Computed properties of HfNb2Ga4 (Immm)

This crystal was modelled from HfTi2B4 (Immm; itself a constructed crystal) by replacing B by Ga, then replacing Ti by Nb.

Method
Structure relaxed by PBEsol in a DFT program.

Computing times, on virtual CPUs of a shared AMD EPYC server
Method | k-points | One run
PBEsol | 12×12×12 | 1.8 min on 1 CPU
r2SCAN | 12×12×12 | 76 s on 2 CPUs
HSE06 | 10×10×10 | 38 s on 16 CPUs
One run is the wall time to compute the 7-atom cell from scratch, at fixed geometry with those k-points, plus any analysis of its bands, orbitals and charges, which differs between methods.

The density of states is a broadened average over interpolated bands, and can be 20% or more from the value at the Fermi level itself.

Structure
The crystal is orthorhombic (Immm). Its primitive cell in POSCAR format:
HfNb2Ga4
1.0
-3.8833 0 0
0 3.4845 0
1.9416 -1.7422 -8.5408
Ga Nb Hf
4 2 1
Direct
0.5685 0.5685 0.137
0.4315 0.4315 0.863
0.1516 0.6516 0.3033
0.8484 0.3484 0.6967
0.3051 0.8051 0.6102
0.6949 0.1949 0.3898
0 0 0

Properties
Method | Formation energy (eV/atom) | Volume per atom (Å³) | Density of states at E_F (states/eV per atom)
PBEsol | −0.367 | 16.51 | 0.26

It has no band gap in PBEsol, and the states at the Fermi level are mainly Nb d and Hf d. It has none in HSE06 either. The machine-learned potential SevenNet-0 has no result, as it relaxes the crystal to another structure.